Relaxed point defects in HgGa4P4Se (R3m)

Each is one defect in a periodic cell, named by the atoms that it adds and removes. Nearby atoms may have rearranged, and its site needn't be the most stable one. Unless it was free, the lattice is the bulk crystal's, which may come from another functional.

One Se vacancy (Ga28Hg7P28Se6, charge +2), relaxed in r2SCAN:
69
Lattice="-7.8072 -6.7612 0 1.9518 -10.1418 0 0 -2.2537 16.424" pbc="T T T"
Hg -1.719 -9.947 0.03
Hg -2.195 -3.328 0.038
Hg 0.033 -0.301 0.025
Hg -3.756 -13.664 0.079
Hg -5.797 -9.953 0.107
Hg -0.217 -6.775 0.103
P -5.861 -16.92 2.45
P -3.92 -6.76 2.43
P -3.92 -13.516 2.482
P -5.863 -10.145 2.505
P -1.946 -10.123 2.453
P -0.004 -6.749 2.5
P -1.976 -3.375 2.461
Ga -5.855 -14.672 3.199
Ga -3.883 -11.26 3.202
Ga -0.001 -11.27 3.226
Ga -5.849 -7.878 3.238
Ga -1.971 -7.883 3.23
Ga -3.905 -4.522 3.224
Ga -0.019 -4.499 3.218
P -5.864 -14.653 5.565
P -3.899 -11.26 5.566
P -0.006 -11.265 5.58
P -5.859 -7.887 5.591
P -1.964 -7.875 5.585
P -3.915 -4.507 5.581
P -0.01 -4.499 5.575
Ga -3.904 -15.779 6.329
Ga -5.849 -12.395 6.306
Ga -1.946 -12.398 6.326
Ga -3.9 -9.018 6.337
Ga -0.003 -9.015 6.322
Ga -1.954 -5.627 6.331
Ga -0.002 -2.253 6.332
P -3.901 -15.775 8.693
P -5.856 -12.39 8.679
P -1.941 -12.393 8.693
P -3.904 -9.013 8.702
P -0.007 -9.016 8.689
P -1.965 -5.626 8.697
P -0.001 -2.262 8.698
Ga -5.848 -16.913 9.403
Ga -3.889 -13.518 9.406
Ga -5.846 -10.144 9.444
Ga -1.949 -10.147 9.445
Ga -0.001 -6.76 9.4
Ga -3.897 -6.766 9.452
Ga -1.943 -3.384 9.465
P -5.856 -16.941 11.8
P -3.869 -13.507 11.806
P -1.966 -10.156 11.824
P -5.862 -10.127 11.822
P -3.88 -6.769 11.831
P -0.023 -6.743 11.8
P -1.951 -3.377 11.851
Ga -5.844 -14.656 12.114
Ga -1.924 -14.683 12.577
Ga -3.927 -11.257 12.565
Ga -0.024 -11.268 12.574
Ga -5.815 -7.879 12.565
Ga -1.936 -7.927 12.565
Ga 0.024 -4.491 12.563
Se -2.099 -14.52 14.991
Se -3.886 -11.36 14.984
Se 0.208 -11.146 14.987
Se -5.944 -7.865 14.981
Se -1.943 -7.866 14.982
Se -0.014 -4.748 14.976
Hg -3.951 -9.052 16.39

One Se vacancy (Ga28Hg7P28Se6, charge -2), relaxed in r2SCAN:
69
Lattice="-7.8072 -6.7612 0 1.9518 -10.1418 0 0 -2.2537 16.424" pbc="T T T"
P -5.855 -16.893 2.434
P -3.92 -13.506 2.351
P -5.873 -10.136 2.382
P -1.972 -10.125 2.428
P -3.919 -6.755 2.441
P -0.013 -6.758 2.396
P -1.962 -3.384 2.407
Ga -5.851 -14.611 3.17
Ga -3.94 -11.281 3.167
Ga -0.002 -11.269 3.153
Ga -5.859 -7.921 3.18
Ga -1.933 -7.874 3.181
Ga -3.935 -4.48 3.153
Ga 0.025 -4.524 3.172
P 0.002 -11.255 5.538
P -3.919 -4.495 5.544
P -5.856 -14.644 5.559
P -3.905 -11.262 5.558
P -5.86 -7.88 5.563
P -1.965 -7.879 5.566
P -0.013 -4.505 5.554
Ga -3.9 -15.774 6.346
Ga -5.854 -12.392 6.342
Ga -1.938 -12.386 6.322
Ga -3.904 -9.018 6.344
Ga 0.004 -9.008 6.337
Ga -1.962 -5.622 6.328
Ga 0.002 -2.261 6.327
P -3.909 -15.773 8.714
P -5.855 -12.402 8.711
P -1.934 -12.389 8.686
P -3.908 -9.015 8.718
P -0.002 -9.018 8.705
P -1.968 -5.631 8.694
P -0.002 -2.265 8.689
Ga -5.851 -16.921 9.5
Ga -3.875 -13.518 9.497
Ga -5.854 -10.154 9.49
Ga -1.941 -10.15 9.492
Ga -3.902 -6.758 9.498
Ga -0.006 -6.766 9.5
Ga -1.941 -3.387 9.486
P -5.86 -16.843 11.833
P -3.945 -13.553 11.831
P 0.043 -6.797 11.84
P -5.846 -10.157 11.863
P -1.944 -10.128 11.866
P -3.925 -6.755 11.873
P -1.945 -3.379 11.868
Ga -1.981 -14.613 12.581
Ga -3.871 -11.327 12.57
Ga 0.059 -11.253 12.57
Ga -5.909 -7.885 12.566
Ga -1.923 -7.85 12.578
Ga 0.002 -4.566 12.562
Ga -5.828 -14.653 13.132
Se -2.066 -14.563 15.022
Se -4.077 -11.351 15.017
Se 0.12 -11.165 15.02
Se -1.826 -8.027 15.013
Se -5.873 -7.754 15.01
Se 0.066 -4.658 15
Hg -4.39 -15.482 16.171
Hg -5.877 -13.038 16.241
Hg 0.529 -8.758 16.265
Hg -1.919 -12.192 16.398
Hg -7.722 -9.168 16.406
Hg -3.932 -9.037 16.404
Hg -2.073 -5.701 16.36

One Se vacancy (Ga28Hg7P28Se6, charge -1, atomic moments summing to 0.6 μB), relaxed in r2SCAN:
69
Lattice="-7.8072 -6.7612 0 1.9518 -10.1418 0 0 -2.2537 16.424" pbc="T T T"
Hg -1.913 -9.918 0
Hg -7.704 -6.935 0.014
Hg -3.936 -6.774 0.014
P -3.923 -13.509 2.318
P -5.874 -10.145 2.349
P -1.974 -10.128 2.443
P -0.002 -6.756 2.374
P -1.965 -3.389 2.425
P -5.857 -16.895 2.452
P -3.919 -6.757 2.461
Ga -5.844 -14.607 3.163
Ga -3.945 -11.29 3.151
Ga -0.005 -11.274 3.164
Ga -5.861 -7.931 3.173
Ga -1.926 -7.873 3.176
Ga -3.943 -4.479 3.156
Ga 0.028 -4.525 3.167
P -3.91 -11.262 5.547
P -5.856 -14.643 5.556
P -0.007 -11.259 5.552
P -5.859 -7.888 5.561
P -1.958 -7.879 5.562
P -3.92 -4.497 5.55
P -0.01 -4.503 5.554
Ga -3.901 -15.777 6.334
Ga -5.853 -12.392 6.33
Ga -1.951 -12.391 6.325
Ga -3.901 -9.02 6.334
Ga 0.007 -9.008 6.331
Ga -1.956 -5.626 6.322
Ga 0.001 -2.257 6.326
P -3.904 -15.774 8.712
P -5.858 -12.394 8.709
P -1.942 -12.391 8.7
P -3.904 -9.013 8.715
P -0.001 -9.017 8.709
P -1.961 -5.627 8.701
P -0.004 -2.258 8.701
Ga -5.847 -16.908 9.485
Ga -3.891 -13.522 9.482
Ga -5.852 -10.144 9.489
Ga -1.944 -10.148 9.493
Ga -3.894 -6.76 9.494
Ga 0.004 -6.767 9.483
Ga -1.942 -3.385 9.493
P -5.853 -16.885 11.848
P -3.905 -13.53 11.845
P -5.844 -10.146 11.865
P -1.946 -10.135 11.872
P -3.907 -6.76 11.874
P 0.015 -6.77 11.851
P -1.945 -3.378 11.876
Ga -1.952 -14.639 12.618
Ga -3.88 -11.295 12.613
Ga 0.033 -11.261 12.612
Ga -5.87 -7.891 12.609
Ga -1.931 -7.873 12.617
Ga 0.013 -4.532 12.604
Ga -5.833 -14.651 12.788
Se -2.067 -14.551 15.036
Se -4.072 -11.336 15.038
Se 0.13 -11.185 15.039
Se -1.831 -8.025 15.034
Se -5.872 -7.757 15.031
Se 0.044 -4.66 15.021
Hg -4.411 -15.464 16.123
Hg -5.884 -13.031 16.204
Hg 0.518 -8.774 16.253
Hg -2.112 -5.71 16.391

One P vacancy (Ga28Hg7P27Se7, charge -3), relaxed in r2SCAN:
69
Lattice="-7.8072 -6.7612 0 1.9518 -10.1418 0 0 -2.2537 16.424" pbc="T T T"
Hg -3.972 -13.757 0.021
Hg 0.059 -7.014 0.028
Hg -0.022 -0.403 0.992
P -2.085 -10.116 2.396
P -5.903 -9.966 2.427
P -3.805 -6.635 2.393
P -1.915 -3.176 2.438
P -4.055 -13.653 2.477
P 0.138 -6.839 2.48
Ga -4.04 -11.29 3.11
Ga 0.096 -10.847 3.056
Ga -1.916 -7.839 3.111
Ga -5.971 -7.447 3.07
Ga 0.004 -4.477 3.099
Ga -3.877 -4.379 3.13
Ga -5.854 -15.328 3.279
P -3.918 -11.253 5.514
P 0.004 -11.217 5.496
P -1.938 -7.868 5.527
P -5.832 -7.845 5.513
P -3.903 -4.473 5.543
P 0.004 -4.482 5.517
P -5.854 -14.659 5.618
Ga -3.888 -15.773 6.345
Ga -5.852 -12.392 6.286
Ga -1.933 -12.358 6.272
Ga -3.895 -8.993 6.271
Ga 0.011 -9.012 6.344
Ga -1.94 -5.614 6.28
Ga 0.018 -2.21 6.259
P -3.885 -15.773 8.716
P -5.851 -12.395 8.668
P -1.953 -12.389 8.663
P -3.893 -9.019 8.666
P 0 -9.022 8.705
P -1.952 -5.637 8.666
P 0.005 -2.251 8.653
Ga -5.839 -10.145 9.44
Ga 0.011 -6.769 9.435
Ga -1.947 -3.382 9.435
Ga -5.838 -16.915 9.468
Ga -3.889 -13.519 9.463
Ga -1.943 -10.149 9.466
Ga -3.885 -6.78 9.469
P -5.848 -16.934 11.833
P -3.905 -13.534 11.828
P -5.862 -10.16 11.796
P -1.958 -10.164 11.83
P -3.885 -6.781 11.84
P 0.007 -6.807 11.787
P -1.955 -3.401 11.796
Ga -5.845 -14.682 12.601
Ga -1.94 -14.669 12.608
Ga -3.909 -11.284 12.603
Ga -0.005 -11.296 12.63
Ga -5.828 -7.915 12.638
Ga -1.929 -7.916 12.606
Ga 0.004 -4.575 12.554
Se 0.001 -4.334 14.894
Se -2.034 -14.726 14.998
Se -5.858 -14.631 14.988
Se 0.199 -11.466 15
Se -3.884 -11.206 14.985
Se -6.104 -8.087 15.009
Se -1.843 -7.887 14.999
Hg -1.902 -12.355 16.364
Hg -5.951 -12.335 16.389
Hg -3.953 -8.801 16.366
Hg -1.833 -5.541 16.396

One P vacancy (Ga28Hg7P27Se7, charge +1), relaxed in r2SCAN:
69
Lattice="-7.8072 -6.7612 0 1.9518 -10.1418 0 0 -2.2537 16.424" pbc="T T T"
Hg 1.895 -10.097 1.641
P -3.882 -13.538 2.301
P -5.887 -10.173 2.308
P -1.992 -10.139 2.339
P -3.847 -6.726 2.33
P -0.011 -6.737 2.33
P -1.963 -3.409 2.314
Ga -3.941 -11.289 3.131
Ga -1.913 -7.896 3.174
Ga -3.915 -4.512 3.174
Ga -0.02 -4.476 3.172
Ga -5.848 -14.301 3.25
Ga -0.308 -11.453 3.255
Ga -5.521 -8.069 3.254
P -5.861 -14.659 5.547
P -3.917 -11.268 5.508
P 0.005 -11.259 5.546
P -5.871 -7.882 5.545
P -1.965 -7.878 5.533
P -3.901 -4.492 5.533
P -0.009 -4.523 5.527
Ga -3.879 -15.764 6.315
Ga -5.852 -12.381 6.326
Ga -1.971 -12.397 6.326
Ga -3.883 -9.033 6.329
Ga -0.021 -8.999 6.324
Ga -1.957 -5.635 6.325
Ga 0 -2.288 6.313
P -3.908 -15.781 8.673
P -5.86 -12.403 8.68
P -1.945 -12.39 8.679
P -3.908 -9.021 8.689
P 0.008 -9.01 8.682
P -1.965 -5.634 8.684
P -0.001 -2.255 8.668
Ga -3.893 -13.528 9.442
Ga -5.847 -16.916 9.463
Ga -5.856 -10.152 9.46
Ga -1.931 -10.145 9.46
Ga -3.907 -6.771 9.467
Ga -0.005 -6.758 9.46
Ga -1.939 -3.387 9.463
P -5.847 -16.921 11.831
P -3.9 -13.526 11.801
P -5.856 -10.152 11.823
P -1.939 -10.155 11.832
P -3.903 -6.776 11.837
P 0.005 -6.766 11.825
P -1.947 -3.386 11.828
Ga -5.843 -14.665 12.551
Ga -1.944 -14.661 12.56
Ga -3.893 -11.28 12.567
Ga 0.014 -11.284 12.632
Ga -5.837 -7.905 12.63
Ga -1.937 -7.903 12.564
Ga 0.011 -4.529 12.617
Se -1.99 -14.677 14.964
Se -5.871 -14.601 14.955
Se -3.839 -11.208 14.978
Se -6.155 -8.081 15.037
Se -1.906 -7.885 14.978
Se 0.015 -4.18 15.015
Se 0.279 -11.471 15.053
Hg -3.927 -15.937 16.239
Hg -5.926 -12.299 16.245
Hg -1.802 -5.554 16.248
Hg -1.855 -12.336 16.288
Hg 0.031 -9.205 16.276
Hg -4.008 -8.832 16.281

One P vacancy (Ga28Hg7P27Se7, charge -1), loosely relaxed in r2SCAN:
69
Lattice="-7.8072 -6.7612 0 1.9518 -10.1418 0 0 -2.2537 16.424" pbc="T T T"
Hg -7.327 -7.055 1.314
P -5.827 -10.222 2.325
P -3.801 -6.647 2.339
P -4.058 -13.728 2.421
P -2.059 -10.162 2.401
P -0.066 -6.726 2.373
P -1.917 -3.123 2.43
Ga -3.971 -11.437 3.137
Ga -5.593 -7.995 3.058
Ga -1.972 -7.885 3.139
Ga -3.887 -4.399 3.147
Ga -0.045 -4.433 3.123
Ga -6.162 -14.913 3.197
Ga 0.058 -10.857 3.196
P -5.889 -7.859 5.437
P -3.936 -11.282 5.516
P -1.973 -7.869 5.53
P -3.92 -4.472 5.53
P -0.026 -4.491 5.509
P -5.918 -14.657 5.565
P -0.022 -11.213 5.566
Ga -3.922 -15.759 6.272
Ga -5.884 -12.391 6.294
Ga -1.962 -12.372 6.312
Ga -3.916 -9.014 6.264
Ga -1.969 -5.617 6.299
Ga -0.017 -2.238 6.272
Ga -0.034 -8.999 6.39
P -3.915 -15.781 8.656
P -5.87 -12.393 8.668
P -1.96 -12.387 8.685
P -3.92 -9.013 8.651
P -0.017 -9.001 8.736
P -1.967 -5.625 8.675
P -0.002 -2.247 8.654
Ga -3.907 -13.528 9.443
Ga -3.909 -6.767 9.45
Ga -5.855 -16.912 9.465
Ga -5.856 -10.145 9.451
Ga -1.958 -10.142 9.473
Ga -0.005 -6.742 9.467
Ga -1.946 -3.376 9.459
P -5.85 -16.924 11.832
P -3.906 -13.527 11.811
P -5.857 -10.151 11.815
P -1.95 -10.143 11.848
P -3.898 -6.767 11.823
P 0.007 -6.759 11.827
P -1.952 -3.384 11.832
Ga -5.844 -14.669 12.573
Ga -1.949 -14.661 12.593
Ga -3.897 -11.278 12.593
Ga -5.828 -7.901 12.621
Ga -1.936 -7.887 12.593
Ga 0.009 -4.524 12.625
Ga 0.007 -11.283 12.654
Se -5.869 -14.682 14.963
Se -2.025 -14.712 14.993
Se -3.822 -11.216 14.991
Se -6.078 -8.069 15.006
Se -1.847 -7.795 14.99
Se 0.046 -4.24 15.009
Se 0.257 -11.494 15.056
Hg -5.889 -12.392 16.268
Hg -0.026 -9.261 16.347
Hg -3.91 -8.813 16.29
Hg -3.943 -15.977 16.387
Hg -1.853 -12.376 16.372
Hg -1.816 -5.459 16.392

One P vacancy (Ga28Hg7P27Se7, charge -2, atomic moments summing to 0.5 μB), loosely relaxed in r2SCAN:
69
Lattice="-7.8072 -6.7612 0 1.9518 -10.1418 0 0 -2.2537 16.424" pbc="T T T"
Hg -7.584 -7.131 1.26
P -4.053 -13.709 2.444
P -5.831 -10.14 2.372
P -2.062 -10.146 2.394
P -3.791 -6.659 2.36
P 0.005 -6.75 2.401
P -1.919 -3.153 2.434
Ga -5.744 -7.818 3.04
Ga -3.982 -11.394 3.128
Ga 0.077 -10.856 3.127
Ga -1.944 -7.872 3.127
Ga -3.883 -4.412 3.14
Ga -0.017 -4.441 3.115
Ga -6.09 -15.007 3.231
P -3.926 -11.271 5.516
P -0.004 -11.214 5.525
P -5.859 -7.857 5.465
P -1.957 -7.876 5.528
P -3.911 -4.475 5.534
P -0.011 -4.489 5.514
P -5.891 -14.645 5.597
Ga -3.907 -15.769 6.296
Ga -5.868 -12.385 6.303
Ga -1.945 -12.365 6.288
Ga -3.911 -9.005 6.269
Ga -1.955 -5.622 6.287
Ga 0.003 -2.226 6.262
Ga -0.011 -9.008 6.368
P -0.002 -2.248 8.649
P -3.905 -15.779 8.677
P -5.864 -12.391 8.677
P -1.956 -12.387 8.67
P -3.908 -9.015 8.662
P -0.012 -9.009 8.72
P -1.96 -5.631 8.669
Ga -3.899 -13.524 9.448
Ga -5.851 -10.14 9.449
Ga -5.852 -16.914 9.466
Ga -1.952 -10.145 9.471
Ga -3.9 -6.771 9.458
Ga 0 -6.755 9.458
Ga -1.949 -3.379 9.451
P -5.851 -16.929 11.831
P -3.908 -13.529 11.815
P -5.864 -10.153 11.807
P -1.958 -10.151 11.84
P -3.898 -6.773 11.83
P 0.005 -6.782 11.812
P -1.957 -3.391 11.818
Ga -5.844 -14.677 12.583
Ga -1.949 -14.664 12.598
Ga -3.907 -11.278 12.597
Ga -0.004 -11.286 12.647
Ga -5.831 -7.906 12.637
Ga -1.937 -7.898 12.598
Ga 0.003 -4.548 12.601
Se -2.031 -14.726 14.994
Se -5.86 -14.648 14.972
Se 0.243 -11.489 15.03
Se -3.837 -11.205 14.989
Se -6.094 -8.086 15.014
Se -1.843 -7.816 14.992
Se 0.035 -4.257 14.962
Hg -5.907 -12.35 16.321
Hg -3.924 -8.796 16.322
Hg -3.966 -15.997 16.408
Hg -1.864 -12.377 16.363
Hg 0.009 -9.262 16.372
Hg -1.805 -5.465 16.396

One Hg vacancy (Ga28Hg6P28Se7, charge -2), loosely relaxed in r2SCAN:
69
Lattice="-7.8072 -6.7612 0 1.9518 -10.1418 0 0 -2.2537 16.424" pbc="T T T"
P -5.857 -16.902 2.231
P -3.923 -13.532 2.427
P -5.863 -10.122 2.415
P -1.945 -10.148 2.425
P -3.913 -6.754 2.429
P 0.003 -6.77 2.416
P -1.952 -3.369 2.422
Ga -5.856 -14.75 3.148
Ga -3.906 -11.271 3.143
Ga 0.09 -11.228 3.147
Ga -5.928 -7.839 3.145
Ga -1.946 -7.893 3.162
Ga -3.898 -4.502 3.169
Ga 0.007 -4.515 3.154
P -5.86 -14.654 5.548
P -3.909 -11.266 5.543
P 0.006 -11.262 5.547
P -5.865 -7.883 5.547
P -1.955 -7.887 5.557
P -3.907 -4.497 5.563
P -0.003 -4.511 5.552
Ga -3.902 -15.78 6.325
Ga -5.849 -12.407 6.316
Ga -1.939 -12.384 6.317
Ga -3.907 -9.015 6.318
Ga 0.01 -9.02 6.327
Ga -1.949 -5.638 6.326
Ga 0.005 -2.254 6.326
P -3.908 -15.776 8.701
P -5.856 -12.398 8.694
P -1.948 -12.394 8.694
P -3.91 -9.019 8.698
P 0.001 -9.015 8.703
P -1.958 -5.637 8.703
P -0.002 -2.258 8.701
Ga -5.849 -16.911 9.491
Ga -3.892 -13.525 9.476
Ga -5.851 -10.152 9.49
Ga -1.943 -10.144 9.48
Ga -3.904 -6.771 9.485
Ga 0.005 -6.764 9.481
Ga -1.945 -3.388 9.489
P -3.905 -13.526 11.84
P -1.956 -10.142 11.847
P 0.002 -6.77 11.847
P -5.853 -16.917 11.853
P -5.86 -10.149 11.851
P -3.898 -6.765 11.854
P -1.95 -3.38 11.851
Ga -5.848 -14.666 12.62
Ga -1.941 -14.654 12.625
Ga -3.899 -11.276 12.625
Ga -1.942 -7.895 12.628
Ga -0.011 -11.266 12.669
Ga -5.829 -7.892 12.669
Ga 0.005 -4.537 12.667
Se -2.009 -14.685 15.015
Se -5.867 -14.599 15.01
Se 0.262 -11.446 15.031
Se -3.843 -11.238 15.02
Se -6.141 -8.066 15.03
Se -1.939 -7.878 15.027
Se 0 -4.199 15.026
Hg -3.941 -15.983 16.389
Hg -5.972 -12.283 16.374
Hg -1.807 -12.326 16.39
Hg 0.008 -9.216 16.372
Hg -4.053 -8.874 16.395
Hg -1.8 -5.536 16.378

One Ga vacancy (Ga27Hg7P28Se7, charge -3), loosely relaxed in r2SCAN:
69
Lattice="-7.8072 -6.7612 0 1.9518 -10.1418 0 0 -2.2537 16.424" pbc="T T T"
P -5.866 -16.885 2.398
P -3.907 -13.513 2.428
P -5.865 -10.129 2.427
P -1.963 -10.138 2.403
P -3.911 -6.753 2.411
P -0.012 -6.759 2.426
P -1.951 -3.373 2.402
Ga -5.854 -14.643 3.197
Ga -3.904 -11.263 3.196
Ga 0.003 -11.264 3.172
Ga -5.861 -7.875 3.174
Ga -1.954 -7.894 3.18
Ga -3.894 -4.503 3.175
Ga 0.003 -4.509 3.194
P -5.859 -14.643 5.571
P -3.912 -11.263 5.57
P -0.001 -11.256 5.551
P -5.862 -7.88 5.555
P -1.956 -7.884 5.56
P -3.917 -4.498 5.554
P -0.006 -4.506 5.565
Ga -1.943 -12.389 6.349
Ga -1.957 -5.631 6.348
Ga 0.002 -2.254 6.348
Ga -3.901 -15.776 6.375
Ga -5.854 -12.396 6.382
Ga -3.902 -9.013 6.355
Ga 0.007 -9.011 6.373
P -3.922 -15.765 8.726
P -5.857 -12.414 8.731
P -1.95 -12.387 8.697
P -3.91 -9.011 8.711
P 0.006 -9.005 8.724
P -1.964 -5.633 8.696
P 0.001 -2.257 8.696
Ga -5.855 -10.163 9.498
Ga -1.935 -10.139 9.499
Ga -3.913 -6.75 9.502
Ga -1.945 -3.383 9.488
Ga -5.853 -16.926 9.583
Ga -3.874 -13.515 9.59
Ga -0.016 -6.756 9.582
P -1.945 -3.379 11.842
P -5.86 -16.764 11.895
P -4.015 -13.589 11.903
P -5.832 -10.183 11.851
P -1.932 -10.101 11.852
P -3.957 -6.755 11.856
P 0.105 -6.832 11.896
Ga -2.006 -14.587 12.513
Ga -3.834 -11.358 12.509
Ga 0.092 -11.243 12.508
Ga -5.96 -7.902 12.508
Ga -1.912 -7.799 12.511
Ga -0.007 -4.597 12.51
Se -5.851 -14.661 14.786
Se -1.959 -14.678 14.971
Se -3.961 -11.271 14.968
Se -0.029 -11.237 14.97
Se -1.925 -7.921 14.97
Se -5.833 -7.838 14.965
Se 0.05 -4.498 14.969
Hg -5.849 -19.125 16.347
Hg -4.094 -15.646 16.4
Hg -5.865 -12.656 16.4
Hg -1.984 -12.403 16.353
Hg -3.903 -9.018 16.371
Hg 0.21 -8.911 16.396
Hg -1.916 -5.644 16.352

One Ga vacancy (Ga27Hg7P28Se7, charge -2, atomic moments summing to 0.6 μB), relaxed in r2SCAN:
69
Lattice="-7.8072 -6.7612 0 1.9518 -10.1418 0 0 -2.2537 16.424" pbc="T T T"
P -5.864 -16.889 2.411
P -3.907 -13.512 2.419
P -5.865 -10.142 2.417
P -1.961 -10.139 2.413
P -3.908 -6.757 2.423
P -0.004 -6.754 2.417
P -1.948 -3.377 2.41
Ga -5.853 -14.64 3.196
Ga -3.905 -11.267 3.198
Ga 0.003 -11.269 3.178
Ga -5.86 -7.887 3.171
Ga -1.946 -7.892 3.18
Ga -3.896 -4.501 3.173
Ga 0.005 -4.511 3.201
P -3.918 -4.499 5.548
P -5.861 -14.642 5.568
P -3.914 -11.263 5.57
P -0.006 -11.258 5.555
P -5.863 -7.883 5.551
P -1.955 -7.882 5.558
P -0.007 -4.503 5.57
Ga -1.95 -12.394 6.345
Ga -3.902 -9.012 6.349
Ga -1.959 -5.628 6.342
Ga 0.001 -2.25 6.346
Ga -3.903 -15.776 6.355
Ga -5.857 -12.395 6.374
Ga 0.005 -9.012 6.364
P -3.922 -15.767 8.713
P -5.872 -12.407 8.728
P -1.96 -12.387 8.701
P -3.914 -9.007 8.711
P -0.006 -9.002 8.72
P -1.969 -5.624 8.695
P -0.004 -2.249 8.702
Ga -5.859 -10.156 9.493
Ga -1.946 -10.14 9.496
Ga -3.913 -6.747 9.494
Ga -1.951 -3.375 9.487
Ga -5.856 -16.906 9.553
Ga -3.897 -13.521 9.558
Ga -0.028 -6.754 9.569
P -5.853 -16.768 11.884
P -4.01 -13.598 11.891
P -5.857 -10.169 11.856
P -1.96 -10.112 11.86
P 0.108 -6.844 11.889
P -3.946 -6.744 11.856
P -1.94 -3.349 11.851
Ga -1.997 -14.584 12.532
Ga -3.881 -11.349 12.538
Ga 0.063 -11.212 12.54
Ga -5.936 -7.879 12.532
Ga -1.917 -7.803 12.516
Ga -0.022 -4.601 12.519
Se -5.817 -14.681 14.7
Se -1.941 -14.675 14.981
Se -3.966 -11.279 14.984
Se -0.007 -11.232 14.989
Se -1.91 -7.935 14.97
Se -5.822 -7.849 14.98
Se 0.062 -4.516 14.971
Hg -4.09 -15.642 16.391
Hg -5.864 -12.695 16.391
Hg -1.978 -12.402 16.373
Hg -7.785 -9.01 16.37
Hg -3.88 -9.01 16.395
Hg 0.24 -8.889 16.387
Hg -1.903 -5.658 16.369

One interstitial Se atom (Ga28Hg7P28Se8, charge -2), relaxed in r2SCAN:
71
Lattice="-7.8072 -6.7612 0 1.9518 -10.1418 0 0 -2.2537 16.424" pbc="T T T"
Hg -2.077 -10.385 0.098
Hg -6.171 -10.216 0.146
Hg -0.463 -6.841 0.076
Hg -2.585 -3.808 0.225
Hg -0.306 -0.444 0.186
Se -5.119 -5.319 0.677
P -5.812 -16.859 2.542
P -3.774 -13.417 2.516
P -5.788 -10.093 2.548
P -1.918 -10.085 2.529
P 0.057 -6.709 2.469
P -3.771 -6.69 2.619
P -1.956 -3.357 2.561
Ga -5.706 -14.543 3.157
Ga -5.716 -7.806 3.243
Ga 0.04 -4.457 3.225
Ga -3.825 -11.263 3.309
Ga 0.045 -11.225 3.254
Ga -1.875 -7.818 3.298
Ga -3.878 -4.473 3.435
P -5.787 -14.62 5.546
P 0.055 -11.215 5.617
P -5.797 -7.843 5.611
P 0.072 -4.456 5.598
P -3.829 -11.174 5.664
P -1.838 -7.838 5.65
P -3.812 -4.433 5.747
Ga -5.766 -12.377 6.31
Ga -3.827 -15.733 6.351
Ga -1.873 -12.318 6.421
Ga 0.104 -8.959 6.381
Ga -3.805 -8.924 6.378
Ga -1.846 -5.585 6.404
Ga 0.069 -2.202 6.36
P -5.753 -12.376 8.647
P -3.812 -15.728 8.702
P -3.775 -8.922 8.718
P 0.093 -8.925 8.725
P 0.1 -2.191 8.712
P -1.836 -12.314 8.767
P -1.835 -5.552 8.753
Ga -5.713 -10.129 9.34
Ga -5.775 -16.822 9.449
Ga -3.785 -13.48 9.443
Ga -1.822 -10.063 9.511
Ga -3.785 -6.676 9.49
Ga 0.115 -6.67 9.523
Ga -1.821 -3.307 9.543
P -5.637 -10.064 11.631
P -5.741 -16.745 11.767
P -3.746 -13.449 11.777
P -3.73 -6.63 11.841
P -1.764 -10.013 11.861
P 0.13 -6.491 11.858
P -1.796 -3.256 11.906
Ga -5.695 -7.798 12.35
Ga -3.721 -11.178 12.447
Ga -5.766 -14.484 12.468
Ga -1.79 -14.529 12.643
Ga -1.735 -7.743 12.576
Ga 0.186 -11.16 12.674
Ga 0.252 -4.115 12.819
Se -6.765 -8.699 14.232
Se -6.276 -14.63 14.824
Se -4.053 -11.781 14.763
Se -2.287 -8.059 14.882
Se -2.224 -14.796 14.968
Se -0.157 -11.352 15.093
Se -0.395 -4.873 15.115
Hg -4.645 -16.278 15.713
Hg -4.549 -9.585 15.781

One interstitial P atom (Ga28Hg7P29Se7, charge +1), loosely relaxed in r2SCAN:
71
Lattice="-7.8072 -6.7612 0 1.9518 -10.1418 0 0 -2.2537 16.424" pbc="T T T"
Hg -1.487 -3.263 0.033
Hg 1.682 -9.996 0.062
Hg -0.28 -6.98 0.064
Hg -3.914 -13.401 0.584
P -5.846 -10.179 2.407
P -1.983 -10.184 2.43
P -3.924 -6.761 2.398
P -1.93 -3.386 2.437
P -5.873 -16.894 2.462
P -0.026 -6.789 2.467
P -3.919 -13.535 2.904
Ga -5.852 -7.909 3.139
Ga -0.01 -11.284 3.204
Ga -1.98 -7.919 3.179
Ga 0.016 -4.524 3.196
Ga -5.931 -14.7 3.317
Ga -3.911 -11.216 3.325
Ga -3.836 -4.557 3.254
P -5.859 -7.881 5.513
P -1.977 -7.885 5.543
P 0.005 -4.51 5.546
P -5.906 -14.665 5.642
P -0.014 -11.266 5.556
P -3.915 -11.223 5.647
P -3.874 -4.511 5.596
Ga -3.896 -15.779 6.303
Ga -5.859 -12.395 6.331
Ga -1.946 -12.39 6.329
Ga -3.912 -8.978 6.347
Ga -0.045 -9.03 6.342
Ga -1.929 -5.642 6.319
Ga 0.011 -2.249 6.273
P 0.022 -2.238 8.624
P -3.897 -15.765 8.666
P -5.859 -12.397 8.676
P -1.939 -12.379 8.684
P -3.904 -8.993 8.69
P -0.03 -9.005 8.688
P -1.949 -5.617 8.66
Ga -5.857 -16.895 9.377
Ga -3.885 -13.511 9.42
Ga -5.843 -10.149 9.394
Ga -3.885 -6.747 9.418
Ga -0.014 -6.742 9.411
Ga -1.909 -3.359 9.382
Ga -1.957 -10.133 9.455
P -5.849 -16.87 11.733
P -5.833 -10.162 11.745
P -1.893 -3.327 11.734
P -3.891 -13.498 11.794
P -1.947 -10.117 11.823
P -3.879 -6.721 11.774
P -0.042 -6.711 11.761
Ga -5.894 -14.596 12.407
Ga -1.874 -14.584 12.443
Ga -5.834 -7.903 12.364
Ga 0.036 -11.237 12.501
Ga 0.018 -4.477 12.536
Ga -3.877 -11.265 12.56
Ga -1.944 -7.87 12.561
P -3.889 -15.733 14.665
Se -6.24 -14.794 14.791
Se -1.564 -14.745 14.83
Se -5.965 -7.931 14.787
Se -0.167 -11.357 14.928
Se 0.281 -4.319 14.948
Se -3.92 -11.291 14.991
Se -1.988 -7.794 14.996
Hg -5.785 -12.716 16.376
Hg -2.126 -12.671 16.414
Hg -3.914 -8.948 16.376
